Relaxed surfaces of ZnCd2Te3 (Cc)

Miller indices refer to the conventional cell with roughly a = 7.8 Å, b = 13.5 Å, c = 7.8 Å, beta = 109.7°. A slab's termination, or an adsorbate's site, needn't be the most stable one. Unless it was free, the lattice is the bulk crystal's, which may come from another functional.

A (010) slab (8 Cd, 12 Te and 4 Zn atoms), relaxed in r2SCAN+rVV10:
24
Lattice="7.7709 0 0 2.5571 7.3593 0 0 0 25.8978" pbc="T T F"
Te 1.385 0.841 6.992
Te 6.403 4.689 7.056
Zn 6.138 7.137 7.841
Cd 8.758 3.45 7.862
Cd 0.126 0.064 9.371
Te 5.208 0.929 9.482
Cd 5.283 3.763 9.455
Te 2.613 4.632 9.777
Te 1.347 1.081 11.748
Cd 3.97 0.036 11.876
Zn 1.371 3.721 11.942
Te 6.614 4.561 11.861
Cd 0.085 0.036 14.022
Zn 5.256 3.721 13.956
Te 2.729 4.561 14.037
Te 5.233 1.081 14.15
Te 6.498 4.632 16.121
Te 1.323 0.929 16.416
Cd 1.398 3.763 16.443
Cd 4.011 0.064 16.527
Cd 4.872 3.45 18.036
Zn 10.024 7.137 18.057
Te 2.517 4.689 18.842
Te 5.271 0.841 18.906

A (101) slab (20 Cd, 30 Te and 10 Zn atoms), relaxed in r2SCAN+rVV10 with the first 12 atoms held:
60
Lattice="12.6818 0 0 0 13.5411 0 0 0 23.6191" pbc="T T F"
Te 4.806 7.912 11.699
Te 11.146 12.4 11.699
Zn 3.174 1.08 11.818
Cd 9.503 1.143 11.815
Te 4.674 3.249 11.801
Te 11.015 3.522 11.801
Cd 3.162 5.627 11.815
Zn 9.515 5.691 11.818
Cd 9.521 10.099 11.807
Cd 3.18 10.213 11.807
Te 11.128 7.782 11.92
Te 4.787 12.529 11.92
Te 11.166 3.254 7.039
Te 4.825 3.517 7.039
Te 11.265 7.898 6.982
Te 4.924 12.414 6.982
Te 4.967 7.759 7.247
Te 11.308 12.552 7.247
Cd 3.609 1.155 7.824
Cd 9.95 5.616 7.824
Cd 3.644 10.122 7.841
Cd 9.985 10.19 7.841
Zn 9.996 1.133 7.906
Zn 3.655 5.637 7.906
Cd 12.621 3.325 9.444
Cd 6.28 3.445 9.444
Te 7.944 1.146 9.465
Te 1.603 5.625 9.465
Zn 6.311 7.854 9.493
Cd 12.596 7.905 9.458
Cd 6.255 12.406 9.458
Zn 12.652 12.458 9.493
Te 7.814 10.042 9.557
Te 1.474 10.27 9.557
Te 1.577 1.024 9.708
Te 7.917 5.747 9.708
Te 1.602 1.132 13.934
Te 7.943 5.638 13.934
Te 1.462 10.046 14.046
Te 7.803 10.266 14.046
Te 7.893 1.042 14.134
Te 1.553 5.729 14.134
Cd 6.262 3.374 14.171
Cd 12.603 3.396 14.171
Cd 6.254 7.896 14.15
Zn 12.633 7.863 14.161
Zn 6.292 12.449 14.161
Cd 12.594 12.416 14.15
Zn 9.915 1.096 15.747
Zn 3.574 5.674 15.747
Cd 3.664 1.182 15.775
Cd 10.005 5.589 15.775
Cd 3.621 10.11 15.776
Cd 9.962 10.201 15.776
Te 11.355 7.905 16.449
Te 5.014 12.406 16.449
Te 11.15 3.207 16.572
Te 4.809 3.564 16.572
Te 4.841 7.761 16.57
Te 11.182 12.551 16.57

A (33-1) slab (20 Cd, 30 Te and 10 Zn atoms), relaxed in r2SCAN+rVV10 with the first 12 atoms held:
60
Lattice="7.8112 0 0 0.0694 22.0215 0 0 0 23.6015" pbc="T T F"
Te 2.236 0.878 11.692
Te 7.433 4.548 11.705
Cd 4.922 0.025 11.752
Cd 2.303 3.691 11.789
Cd 7.496 7.362 11.804
Cd 4.858 11.036 11.809
Zn 2.279 14.712 11.814
Te 7.651 15.728 11.762
Zn 7.582 18.382 11.765
Te 5.087 19.236 11.774
Te 4.816 8.226 11.91
Te 2.229 12.059 11.879
Te 2.391 11.729 7.035
Te 7.429 15.498 6.972
Te 4.787 19.183 6.991
Te 4.951 8.29 7.094
Te 2.022 0.752 7.172
Te 7.267 4.646 7.209
Cd 1.991 14.352 7.804
Cd 7.193 18.115 7.828
Cd 1.839 3.414 7.877
Zn 7.107 7.131 7.897
Zn 4.62 10.734 7.857
Cd 4.586 21.796 7.862
Zn 6.264 3.722 9.447
Cd 3.704 7.361 9.429
Cd 1.102 11.051 9.44
Cd 6.289 14.76 9.429
Cd 3.656 18.417 9.441
Zn 0.986 0.057 9.473
Te 6.325 1.056 9.529
Te 3.747 4.548 9.531
Te 1.007 8.229 9.475
Te 6.214 11.922 9.494
Te 3.592 15.59 9.689
Te 1.004 19.411 9.662
Te 3.604 15.596 13.936
Te 0.989 19.273 13.929
Te 1.152 8.406 13.983
Te 6.384 11.941 14.011
Cd 1.001 0.066 14.126
Te 6.12 0.94 14.123
Te 3.553 4.733 14.092
Zn 1.086 11.075 14.106
Cd 6.318 14.777 14.119
Cd 3.68 18.424 14.12
Cd 6.221 3.762 14.169
Zn 3.61 7.402 14.155
Zn 1.971 3.46 15.687
Cd 7.222 7.103 15.698
Cd 4.55 10.735 15.691
Zn 4.508 21.844 15.721
Cd 1.865 14.448 15.757
Cd 7.06 18.192 15.788
Te 2.267 1.007 16.447
Te 4.738 8.077 16.418
Te 2.097 11.775 16.417
Te 7.574 4.486 16.52
Te 4.695 19.411 16.547
Te 7.311 15.575 16.627

A (22-1) slab (16 Cd, 24 Te and 8 Zn atoms), relaxed in r2SCAN+rVV10 with the first 19 atoms held:
48
Lattice="7.8112 0 0 1.3414 14.8648 0 0 0 27.32" pbc="T T F"
Te 2.229 12.189 11.196
Cd 4.858 11.168 11.281
Cd 7.496 7.535 11.833
Te 4.816 8.406 11.806
Te 7.433 4.739 12.161
Cd 2.303 3.905 12.374
Te 2.236 1.109 12.704
Cd 4.922 0.275 12.892
Te 6.359 12.365 13.339
Zn 1.043 11.52 13.461
Te 1.111 8.896 13.859
Zn 3.551 7.899 14.064
Te 3.501 5.286 14.53
Cd 6.13 4.265 14.616
Te 6.088 1.503 15.141
Cd 0.957 0.632 15.168
Te 2.235 12.701 15.495
Cd 4.917 11.867 15.709
Te 4.849 9.071 16.039
Te 5.072 7.938 7.023
Te 7.309 4.128 7.726
Zn 7.015 6.698 7.958
Te 2.042 0.344 8.289
Cd 1.884 3.087 8.606
Te 5.893 11.598 8.68
Cd 5.85 14.303 9.16
Cd 3.828 7.294 9.321
Te 1.036 7.985 9.395
Cd 8.297 10.69 9.566
Zn 6.242 3.609 10.03
Te 3.76 4.503 10.068
Te 6.329 0.984 10.585
Zn 2.312 14.814 10.621
Cd 7.602 8.359 16.297
Te 7.665 5.506 16.65
Zn 2.375 4.668 16.854
Te 2.415 1.974 17.182
Zn 4.92 1.077 17.442
Te 6.376 13.25 17.723
Cd 3.144 8.155 18.016
Cd 1.258 11.944 18.02
Cd 5.828 4.598 18.474
Te 8.574 9.345 18.749
Cd 0.569 1.073 19.02
Te 3.357 5.631 19.093
Zn 4.422 13.292 19.197
Te 5.922 2.077 19.65
Te 2.252 13.438 20.295
